Relaxed structures from a DFT study of a Ga dangling bond (backed by two As and one O) near the interface of Al2O3 on cation-terminated In0.5Ga0.5As(001)

They can include metastable forms and reference structures, such as a clean host or a free molecule. Learned potentials proposed many of the starting structures, and made any amorphous part.

A reaction's end (Al58As48Ga28H3In28O98, charge +1), relaxed in HSE06:
263
Lattice="11.849 0 0 0 11.7451 0 0.4268 0.5867 31.418" pbc="T T T"
Ga 9.07 3.116 0.123
O 7.874 10.561 0.097
In 11.433 6.517 0.238
In 0.303 11.688 0.197
In 6.161 0.026 0.462
Ga 2.916 9.146 0.83
Ga 8.947 9.222 0.815
H 3.866 3.893 1.301
As 7.665 1.77 1.687
As 10.255 4.689 1.68
As 1.633 1.623 1.764
As 4.79 4.961 1.825
As 1.57 7.42 1.799
As 7.557 7.447 1.793
As 4.443 10.599 1.99
As 10.493 10.656 1.975
In 0.066 3.202 3.12
Ga 3.048 0.351 3.349
Ga 9.033 0.352 3.276
In 6.134 3.242 3.272
Ga 3.089 6.136 3.298
Ga 8.944 6.068 3.288
In 6.013 8.97 3.312
In 0.146 9.047 3.353
As 4.49 1.787 4.719
As 10.36 1.823 4.736
As 1.706 4.603 4.651
As 10.348 7.555 4.72
As 7.653 10.526 4.66
As 7.651 4.657 4.823
As 4.382 7.608 4.791
As 1.727 10.557 4.774
In 6.055 0.239 6.164
In 0.086 0.292 6.182
Ga 3.078 3.202 6.185
In 0.137 6.104 6.163
In 6.016 6.136 6.231
Ga 8.998 9.068 6.168
Ga 9.021 3.212 6.268
Ga 3.062 9.109 6.26
As 1.705 1.743 7.646
As 10.351 10.541 7.631
As 7.625 1.717 7.663
As 4.42 4.661 7.665
As 10.4 4.675 7.685
As 1.687 7.603 7.656
As 7.623 7.631 7.654
As 4.461 10.559 7.675
Ga 3.071 0.279 9.119
Ga 8.996 0.252 9.124
In 6.032 3.2 9.13
Ga 3.063 6.14 9.116
Ga 9.007 6.157 9.108
In 11.928 9.072 9.117
In 0.124 3.192 9.157
In 6.03 9.078 9.153
As 4.431 1.743 10.588
As 10.367 1.712 10.595
As 1.69 4.71 10.591
As 7.635 4.698 10.565
As 4.441 7.574 10.589
As 10.363 7.593 10.6
As 7.632 10.543 10.598
As 1.674 10.556 10.558
Ga 3.056 3.234 12.02
Ga 9.007 3.231 12.022
Ga 3.02 9.046 11.983
In 6.065 0.307 12.052
In 11.954 0.251 12.094
In 6.064 6.145 12.091
In 11.958 6.15 12.108
Ga 8.978 9.045 12.052
As 4.411 10.511 13.368
As 1.668 1.824 13.493
As 7.641 1.82 13.502
As 4.436 4.662 13.501
As 10.331 10.491 13.512
As 10.375 4.647 13.552
As 7.661 7.594 13.589
As 1.678 7.658 13.562
Ga 3.086 0.277 14.761
Ga 9.004 0.3 14.899
Ga 3.07 6.131 14.938
In 5.997 9.147 14.905
In 5.985 3.203 15.018
In 11.943 3.226 15.106
Ga 9.031 6.072 15.069
In 11.823 9.008 15.077
As 1.614 10.717 16.222
As 4.517 1.483 16.336
As 7.47 10.771 16.311
As 4.51 7.574 16.383
As 10.379 1.602 16.494
As 7.654 4.556 16.528
As 1.776 4.719 16.483
As 10.398 7.446 16.677
Ga 2.906 9.062 17.416
Ga 8.771 9.115 17.499
Ga 3.079 2.921 17.625
In 6.427 6.456 17.791
In 0.425 0.51 18.014
Ga 8.879 2.831 18.006
O 1.532 8.012 18.156
In 6.098 0.402 18.274
In 0.505 6.202 18.288
O 7.386 8.172 18.382
O 1.626 2.141 18.576
O 7.854 1.504 18.924
O 4.345 3.348 18.94
H 9.644 3.723 19.024
O 2.833 10.025 19.09
O 8.769 10.163 19.121
O 3.386 6.036 19.511
O 4.359 0.714 19.591
Al 1.37 8.992 19.592
Al 7.235 9.309 19.745
O 5.747 10.269 19.662
O 0.741 4.647 19.751
Al 4.592 4.853 19.782
O 6.08 5.846 19.777
O 11.526 9.359 19.844
O 11.661 11.785 19.935
Al 1.173 2.979 20.058
Al 10.212 10.654 20.122
Al 4.062 10.802 20.135
O 11.819 6.984 20.467
Al 4.398 2.263 20.56
Al 8.039 1.488 20.742
O 11.492 2.519 20.805
O 6.299 2.217 20.893
Al 3.124 6.83 20.99
O 2.293 8.336 20.95
O 9.6 0.505 21.114
O 2.622 2.95 21.076
Al 0.488 5.535 21.234
O 7.221 8.224 21.182
Al 6.226 6.726 21.342
Al 11.036 8.361 21.334
O 4.781 4.037 21.365
O 9.621 9.566 21.418
O 8.594 3.11 21.487
Al 11.444 0.862 21.616
O 3.218 10.639 21.791
Al 10.322 3.3 21.919
Al 6.736 3.7 21.892
O 7.372 11.943 21.913
O 2.151 5.679 21.987
O 4.582 6.944 21.976
O 4.331 1.219 22.157
O 10.991 4.921 22.217
O 6.963 5.45 22.335
O 1.269 0.937 22.373
Al 3.098 4.097 22.417
O 9.917 7.406 22.455
Al 8.517 8.567 22.481
O 0.366 9.065 22.523
Al 2.184 9.269 22.463
Al 6.012 1.11 22.585
Al 9.005 11.494 22.788
Al 2.898 12.132 22.79
O 10.889 11.462 23.034
O 11.032 2.326 23.227
O 6.552 2.709 23.343
Al 10.315 6.044 23.465
O 1.632 3.759 23.591
O 2.914 8.116 23.623
O 4.181 4.772 23.678
O 8.568 9.971 23.659
Al 1.061 2.076 23.768
Al 3.838 6.578 23.771
O 7.615 7.699 23.816
Al 11.834 10.239 23.807
O 8.852 1.161 23.945
Al 7.332 5.992 24.01
O 1.815 10.34 24.063
O 8.991 5.186 24.221
O 2.816 1.301 24.335
O 6.177 0.476 24.366
O 11.783 6.378 24.418
Al 7.348 1.782 24.582
Al 1.214 5.125 24.698
O 5.288 6.81 24.74
Al 10.332 1.671 24.86
Al 8.192 8.948 25.081
Al 2.43 8.99 25.082
O 12.109 1.491 25.228
Al 5.067 4.705 25.217
O 6.833 4.805 25.219
O 2.66 5.946 25.242
O 11.05 9.574 25.235
O 6.369 9.556 25.398
O 9.486 7.578 25.525
O 10.235 3.34 25.745
Al 8.549 4.143 25.68
Al 11.429 7.792 25.673
Al 3.721 1.492 25.842
Al 6.082 11.239 25.84
O 4.654 3.057 25.941
Al 5.413 8.163 25.888
O 7.834 2.524 26.053
O 1.274 8.327 26.2
O 3.751 8.775 26.21
O 9.781 0.513 26.27
O 1.043 4.325 26.282
O 4.591 11.845 26.539
O 8.616 9.701 26.685
Al 10.303 10.512 26.694
Al 0.752 1.072 26.825
O 4.568 5.383 26.896
Al 11.416 3.674 27.016
Al 2.645 5.13 26.981
O 11.159 6.62 27.02
Al 9.398 6.659 27.022
O 2.409 1.508 27.086
O 6.589 7.484 27.083
O 12.103 11.209 27.067
O 8.762 5.038 27.225
O 6.952 12.056 27.198
Al 8.466 1.268 27.329
Al 2.616 8.111 27.582
Al 4.894 3.688 27.695
O 11.617 2.117 27.913
O 1.937 6.458 27.968
Al 7.658 8.828 28.018
Al 5.621 6.339 28.118
O 3.136 3.828 28.153
O 10.84 9.481 28.22
Al 5.427 12.148 28.343
O 6.313 4.618 28.445
Al 12.117 6.22 28.405
O 4.183 7.575 28.395
O 4.934 2.133 28.474
O 8.847 2.643 28.506
O 8.889 7.451 28.45
O 6.108 9.711 28.466
O 11.623 4.535 28.588
Al 12.228 10.444 28.615
Al 3.108 1.984 28.676
Al 8.055 4.207 28.683
O 1.974 9.559 28.674
O 9.218 12.018 28.791
O 3.706 11.948 29.13
Al 10.497 1.416 29.182
Al 10.022 8.465 29.443
Al 5.205 8.572 29.417
O 8.46 9.474 29.516
O 11.467 7.193 29.654
Al 3.03 10.511 29.748
Al 8.044 11.125 29.75
O 11.778 11.828 29.716
O 6.17 7.1 29.758
O 6.516 12.045 29.831
O 1.831 2.321 29.939
Al 0.436 3.509 29.869
O 8.347 4.731 30.415
O 10.809 2.647 30.533
O 4.185 9.408 30.556
H 4.128 3.813 30.769
O 1.199 4.661 30.952
Ga 2.675 3.594 31.236
O 10.454 8.757 31.18
O 2.139 10.778 31.243
In 7.108 6.278 31.373

A reaction's end (Al58As48Ga28H3In28O98, charge +1), relaxed in HSE06:
263
Lattice="11.849 0 0 0 11.7451 0 0.4268 0.5867 31.418" pbc="T T T"
In 0.449 0.118 0.025
Ga 9.106 3.144 0.095
O 7.86 10.58 0.109
In 11.393 6.628 0.266
In 6.149 0.044 0.468
Ga 2.385 3.567 0.667
Ga 2.909 9.187 0.829
Ga 8.958 9.279 0.829
As 4.411 4.788 1.477
As 7.655 1.809 1.652
As 10.251 4.725 1.67
As 1.527 7.493 1.807
As 7.52 7.465 1.769
As 1.587 1.63 1.883
As 10.549 10.782 1.872
As 4.42 10.638 2.005
In 5.929 3.254 3.075
Ga 9.014 0.364 3.221
In 11.817 3.232 3.214
Ga 3.05 6.105 3.196
Ga 8.883 6.075 3.265
In 5.976 8.973 3.299
In 0.071 9.124 3.32
Ga 3.033 0.346 3.43
As 1.669 4.643 4.647
As 7.629 10.54 4.621
As 4.469 1.819 4.728
As 7.502 4.634 4.692
As 4.33 7.578 4.728
As 10.296 7.582 4.679
As 10.278 1.808 4.757
As 1.675 10.553 4.793
In 6.04 0.247 6.143
In 11.931 6.143 6.141
Ga 8.953 9.081 6.144
In 11.895 0.306 6.197
Ga 3.035 3.231 6.178
Ga 8.898 3.232 6.208
In 5.972 6.138 6.187
Ga 3.02 9.079 6.232
As 1.666 1.767 7.638
As 10.317 4.69 7.62
As 7.574 7.637 7.619
As 10.304 10.547 7.624
As 4.421 10.559 7.632
As 7.574 1.731 7.659
As 4.384 4.682 7.654
As 1.643 7.608 7.652
Ga 3.037 0.284 9.094
Ga 8.958 0.266 9.115
In 5.984 3.215 9.125
In 11.904 3.221 9.116
Ga 3.023 6.149 9.111
Ga 8.96 6.17 9.08
In 5.989 9.089 9.126
In 11.889 9.087 9.111
As 1.643 10.569 10.545
As 4.391 1.746 10.574
As 10.332 1.728 10.58
As 1.639 4.715 10.569
As 7.599 4.711 10.552
As 4.406 7.587 10.575
As 10.323 7.598 10.581
As 7.593 10.55 10.58
In 6.033 0.317 12.04
Ga 3.012 3.241 12.002
Ga 8.974 3.245 12.013
Ga 2.99 9.059 11.974
Ga 8.945 9.055 12.036
In 11.925 0.27 12.081
In 6.032 6.16 12.081
In 11.923 6.163 12.097
As 4.383 10.523 13.362
As 1.638 1.835 13.489
As 7.612 1.83 13.492
As 4.402 4.669 13.483
As 10.346 4.658 13.545
As 10.304 10.502 13.496
As 7.634 7.605 13.579
As 1.65 7.667 13.552
Ga 3.063 0.291 14.758
Ga 8.981 0.311 14.891
Ga 3.045 6.14 14.931
In 5.976 9.161 14.898
In 5.956 3.216 15.008
In 11.92 3.242 15.104
Ga 9.007 6.084 15.066
In 11.799 9.021 15.067
As 1.594 10.725 16.217
As 4.501 1.49 16.334
As 7.453 10.779 16.307
As 4.494 7.582 16.373
As 10.36 1.612 16.488
As 7.628 4.566 16.522
As 1.761 4.727 16.484
As 10.383 7.455 16.671
Ga 2.897 9.073 17.408
Ga 8.758 9.124 17.495
Ga 3.072 2.931 17.632
In 6.41 6.468 17.793
In 0.414 0.525 18.007
Ga 8.861 2.842 18.002
O 1.528 8.021 18.154
In 6.092 0.41 18.276
In 0.498 6.213 18.296
O 7.376 8.18 18.383
O 1.621 2.148 18.581
O 7.845 1.514 18.927
O 4.341 3.355 18.945
H 9.63 3.737 19.015
O 2.836 10.035 19.085
O 8.766 10.171 19.115
O 3.39 6.044 19.514
O 4.362 0.723 19.597
Al 1.375 9.003 19.59
O 5.749 10.278 19.668
O 0.743 4.65 19.755
Al 4.593 4.859 19.789
O 6.082 5.852 19.782
Al 7.235 9.315 19.75
O 11.532 9.366 19.843
O 11.658 11.791 19.927
Al 1.175 2.984 20.067
Al 10.21 10.656 20.12
Al 4.063 10.81 20.137
O 11.819 6.985 20.462
Al 4.401 2.27 20.571
Al 8.038 1.499 20.747
O 11.494 2.523 20.815
O 6.301 2.231 20.903
O 2.298 8.343 20.947
Al 3.127 6.836 20.995
O 9.598 0.51 21.111
O 2.624 2.957 21.085
Al 0.492 5.54 21.237
O 7.223 8.229 21.187
Al 6.228 6.732 21.348
Al 11.039 8.364 21.331
O 4.781 4.047 21.374
O 9.621 9.557 21.404
O 8.598 3.12 21.493
Al 11.45 0.86 21.607
O 3.219 10.648 21.79
Al 10.327 3.307 21.93
Al 6.744 3.712 21.902
O 7.377 11.963 21.93
O 2.153 5.686 21.99
O 4.584 6.95 21.982
O 4.337 1.225 22.168
O 10.995 4.93 22.221
O 6.967 5.461 22.346
O 1.273 0.948 22.374
Al 3.102 4.106 22.427
O 9.928 7.412 22.465
Al 8.526 8.573 22.482
O 0.371 9.069 22.518
Al 2.188 9.275 22.46
Al 6.017 1.125 22.605
Al 9.012 11.518 22.798
Al 2.901 12.137 22.8
O 10.896 11.465 23.015
O 11.037 2.354 23.248
O 6.561 2.726 23.357
Al 10.322 6.049 23.474
O 1.641 3.77 23.604
O 2.914 8.121 23.623
O 4.186 4.779 23.691
O 8.579 9.983 23.654
Al 1.06 2.088 23.768
Al 3.841 6.585 23.784
O 7.629 7.709 23.826
Al 11.837 10.244 23.799
O 8.874 1.182 23.959
Al 7.33 6.003 24.025
O 1.818 10.348 24.056
O 8.994 5.198 24.234
O 2.825 1.305 24.346
O 6.198 0.497 24.383
O 11.788 6.377 24.435
Al 7.369 1.803 24.594
Al 1.227 5.131 24.719
O 5.295 6.826 24.745
Al 10.345 1.711 24.892
Al 2.426 8.998 25.079
Al 8.202 8.964 25.08
O 12.12 1.491 25.222
Al 5.07 4.708 25.233
O 6.836 4.817 25.238
O 11.054 9.576 25.224
O 2.669 5.962 25.255
O 6.379 9.578 25.395
O 9.502 7.59 25.544
Al 8.571 4.167 25.702
Al 11.431 7.789 25.686
O 10.269 3.385 25.789
Al 3.722 1.5 25.858
Al 5.418 8.188 25.883
Al 6.107 11.26 25.855
O 4.649 3.068 25.97
O 7.864 2.545 26.064
O 1.273 8.332 26.201
O 3.751 8.795 26.202
O 9.79 0.53 26.283
O 1.073 4.337 26.308
O 4.613 11.865 26.551
O 8.622 9.727 26.675
Al 10.318 10.527 26.674
Al 0.764 1.08 26.821
O 4.564 5.388 26.912
Al 2.65 5.14 27.014
O 11.164 6.593 27.043
Al 9.402 6.679 27.041
O 12.128 11.205 27.036
O 2.419 1.526 27.104
Al 11.459 3.701 27.08
O 6.593 7.506 27.077
O 8.752 5.068 27.247
O 6.975 12.084 27.215
Al 8.493 1.3 27.356
Al 2.625 8.127 27.575
Al 4.883 3.698 27.721
O 11.608 2.113 27.876
O 1.95 6.486 27.982
Al 7.654 8.867 28.008
Al 5.625 6.362 28.112
O 3.137 3.848 28.225
O 10.847 9.491 28.201
Al 5.436 12.15 28.347
Al 12.137 6.244 28.435
O 4.191 7.595 28.387
O 6.09 9.741 28.444
O 4.933 2.145 28.513
O 8.867 2.694 28.529
O 6.302 4.636 28.47
O 8.883 7.487 28.454
Al 0.389 10.454 28.59
Al 3.093 1.98 28.723
Al 8.05 4.24 28.701
O 11.794 4.529 28.684
O 1.98 9.563 28.668
O 9.242 12.086 28.829
O 3.727 11.939 29.125
Al 10.554 1.469 29.196
Al 10.01 8.505 29.434
Al 5.21 8.595 29.409
O 8.46 9.527 29.491
O 6.186 7.134 29.739
O 11.458 7.216 29.67
Al 3.043 10.508 29.737
O 11.78 11.827 29.679
Al 8.066 11.177 29.76
O 6.521 12.062 29.838
O 1.819 2.209 29.975
Al 0.666 3.561 30.006
O 8.345 4.763 30.425
H 5.225 2.665 30.59
O 10.921 2.707 30.561
O 4.188 9.409 30.564
O 1.425 4.735 31.089
O 10.431 8.803 31.173
O 2.155 10.818 31.224
H 5.214 2.909 31.306
In 7.039 6.274 31.376

A reaction's end (Al58As48Ga28H3In28O98, charge +1), relaxed in r2SCAN:
263
Lattice="11.849 0 0 0 11.7451 0 0.4268 0.5867 31.418" pbc="T T T"
Ga 9.088 3.118 0.131
O 7.906 10.588 0.107
In 11.449 6.537 0.243
In 0.328 11.735 0.168
In 6.166 0.046 0.457
Ga 8.98 9.251 0.835
Ga 2.92 9.158 0.851
H 3.841 3.941 1.303
As 7.675 1.786 1.687
As 10.262 4.701 1.678
As 1.657 1.639 1.777
As 4.789 5 1.81
As 1.583 7.428 1.809
As 7.579 7.472 1.791
As 4.447 10.618 1.99
As 10.52 10.697 1.97
In 0.079 3.22 3.122
Ga 9.045 0.365 3.276
In 6.127 3.266 3.258
Ga 3.101 6.15 3.309
Ga 8.95 6.082 3.287
In 6.022 8.987 3.31
Ga 3.058 0.362 3.36
In 0.153 9.067 3.35
As 4.497 1.803 4.72
As 10.364 1.84 4.735
As 1.72 4.617 4.656
As 10.352 7.57 4.717
As 7.667 10.54 4.659
As 7.656 4.669 4.816
As 4.387 7.627 4.794
As 1.74 10.569 4.78
In 0.091 0.305 6.183
In 6.064 0.253 6.164
Ga 3.086 3.214 6.187
In 0.143 6.119 6.164
In 6.024 6.149 6.232
Ga 9.004 9.079 6.167
Ga 9.025 3.227 6.263
Ga 3.069 9.124 6.265
As 1.716 1.755 7.647
As 10.353 10.552 7.631
As 7.638 1.731 7.662
As 4.423 4.672 7.665
As 10.401 4.687 7.683
As 1.699 7.616 7.657
As 7.634 7.644 7.654
As 4.465 10.573 7.677
Ga 3.076 0.291 9.119
Ga 9.001 0.262 9.122
In 6.037 3.21 9.131
Ga 3.068 6.149 9.115
Ga 9.013 6.169 9.106
In 11.932 9.082 9.119
In 0.128 3.202 9.157
In 6.035 9.088 9.155
As 10.367 1.72 10.595
As 4.433 1.752 10.589
As 1.698 4.721 10.59
As 7.645 4.709 10.564
As 4.441 7.581 10.587
As 10.364 7.6 10.601
As 1.683 10.566 10.556
As 7.643 10.553 10.598
Ga 3.06 3.245 12.017
Ga 9.012 3.24 12.021
Ga 3.023 9.053 11.979
In 6.071 0.315 12.053
In 11.956 0.257 12.095
In 6.068 6.152 12.092
In 11.96 6.154 12.112
Ga 8.982 9.053 12.051
As 4.412 10.514 13.362
As 1.674 1.835 13.488
As 7.651 1.831 13.501
As 4.436 4.668 13.502
As 10.331 10.494 13.514
As 10.375 4.649 13.557
As 7.669 7.601 13.588
As 1.685 7.666 13.56
Ga 3.089 0.283 14.745
Ga 9.008 0.308 14.896
Ga 3.071 6.139 14.936
In 5.998 9.15 14.907
In 5.987 3.207 15.023
In 11.946 3.223 15.116
Ga 9.032 6.077 15.07
In 11.822 9.004 15.082
As 1.625 10.719 16.205
As 4.509 1.48 16.327
As 7.473 10.783 16.303
As 4.507 7.576 16.386
As 10.383 1.589 16.502
As 7.664 4.555 16.531
As 1.783 4.728 16.48
As 10.388 7.449 16.686
Ga 2.908 9.069 17.408
Ga 8.769 9.131 17.494
Ga 3.078 2.924 17.611
In 6.433 6.458 17.785
In 0.442 0.489 18.02
Ga 8.894 2.833 18.003
O 1.529 8.02 18.143
In 6.092 0.409 18.273
In 0.502 6.203 18.291
O 7.386 8.182 18.379
O 1.629 2.14 18.567
O 7.865 1.508 18.916
O 4.347 3.349 18.925
H 9.66 3.719 19.02
O 2.815 10.04 19.084
O 8.758 10.183 19.12
O 3.381 6.041 19.497
O 4.339 0.717 19.585
Al 1.358 9 19.582
Al 7.229 9.318 19.746
O 5.734 10.268 19.66
O 0.748 4.646 19.75
Al 4.593 4.858 19.765
O 6.083 5.85 19.778
O 11.505 9.351 19.824
Al 1.168 2.975 20.05
O 11.68 11.777 19.954
Al 10.207 10.662 20.117
Al 4.05 10.804 20.132
O 11.815 6.983 20.468
Al 4.39 2.265 20.552
Al 8.036 1.487 20.733
O 11.485 2.519 20.797
O 6.293 2.212 20.882
O 2.282 8.338 20.943
Al 3.121 6.835 20.98
O 9.6 0.51 21.111
O 2.617 2.946 21.07
Al 0.49 5.533 21.235
O 7.218 8.231 21.182
Al 6.223 6.733 21.343
Al 11.024 8.362 21.328
O 4.777 4.041 21.354
O 9.614 9.579 21.423
O 8.585 3.113 21.485
Al 11.442 0.867 21.623
O 3.215 10.634 21.793
Al 10.316 3.303 21.914
Al 6.727 3.703 21.885
O 7.363 11.931 21.9
O 2.154 5.681 21.985
O 4.576 6.949 21.975
O 4.321 1.223 22.152
O 10.989 4.922 22.214
O 6.954 5.452 22.337
O 1.267 0.935 22.374
Al 3.096 4.091 22.412
O 9.91 7.408 22.454
Al 8.51 8.572 22.484
O 0.356 9.072 22.516
Al 2.176 9.265 22.463
Al 6.003 1.103 22.577
Al 8.996 11.492 22.787
Al 2.895 12.127 22.792
O 10.877 11.469 23.049
O 11.029 2.323 23.22
O 6.536 2.711 23.339
Al 10.307 6.042 23.462
O 1.626 3.758 23.587
O 2.903 8.112 23.629
O 4.179 4.761 23.677
O 8.559 9.975 23.669
Al 1.063 2.073 23.772
Al 3.829 6.571 23.772
O 7.609 7.696 23.814
Al 11.825 10.239 23.812
O 8.834 1.169 23.936
Al 7.317 5.99 24.015
O 1.807 10.342 24.07
O 8.984 5.179 24.217
O 2.814 1.3 24.336
O 6.164 0.471 24.358
O 11.778 6.375 24.417
Al 7.329 1.785 24.584
Al 1.207 5.119 24.702
O 5.286 6.801 24.735
Al 10.328 1.656 24.847
Al 8.182 8.941 25.085
Al 2.423 8.991 25.092
O 12.107 1.475 25.224
Al 5.064 4.682 25.218
O 6.828 4.795 25.226
O 2.654 5.94 25.245
O 11.036 9.563 25.234
O 6.36 9.543 25.387
O 9.474 7.569 25.532
O 10.231 3.326 25.739
Al 8.546 4.133 25.676
Al 11.421 7.783 25.678
Al 3.718 1.472 25.844
Al 6.073 11.225 25.827
O 4.658 3.035 25.942
Al 5.406 8.153 25.885
O 7.821 2.518 26.063
O 1.264 8.32 26.208
O 3.745 8.759 26.221
O 9.772 0.498 26.254
O 1.042 4.307 26.284
O 4.577 11.813 26.533
O 8.601 9.693 26.694
Al 10.292 10.501 26.695
Al 0.751 1.053 26.823
O 4.564 5.363 26.899
Al 11.41 3.659 27.017
Al 2.641 5.111 26.989
Al 9.391 6.647 27.029
O 11.153 6.602 27.022
O 2.407 1.492 27.091
O 6.581 7.472 27.082
O 12.1 11.187 27.064
O 8.763 5.02 27.227
O 6.946 12.038 27.186
Al 8.46 1.248 27.321
Al 2.608 8.093 27.592
Al 4.898 3.663 27.703
O 11.612 2.099 27.907
O 1.928 6.438 27.974
Al 7.639 8.82 28.024
Al 5.617 6.323 28.122
O 3.133 3.804 28.165
O 10.825 9.463 28.22
Al 5.426 12.102 28.342
Al 12.107 6.206 28.412
O 4.173 7.553 28.411
O 6.073 9.711 28.45
O 4.938 2.099 28.47
O 8.86 2.62 28.514
O 6.316 4.6 28.453
O 8.876 7.438 28.458
O 11.62 4.518 28.595
Al 12.217 10.425 28.618
Al 3.11 1.955 28.686
Al 8.063 4.19 28.685
O 1.963 9.533 28.689
O 9.226 11.991 28.773
O 3.7 11.922 29.136
Al 10.487 1.412 29.181
Al 5.194 8.564 29.426
Al 10.007 8.457 29.452
O 8.433 9.459 29.532
O 6.185 7.104 29.749
O 11.445 7.178 29.658
O 11.771 11.815 29.71
Al 3.018 10.489 29.763
Al 8.064 11.121 29.766
O 6.525 12.023 29.827
Al 0.45 3.504 29.879
O 1.829 2.29 29.958
O 8.375 4.727 30.406
O 10.826 2.634 30.544
O 4.183 9.397 30.574
H 4.148 3.766 30.746
O 1.231 4.661 30.948
Ga 2.704 3.588 31.246
O 10.472 8.786 31.178
O 2.131 10.774 31.258
In 7.15 6.295 31.362
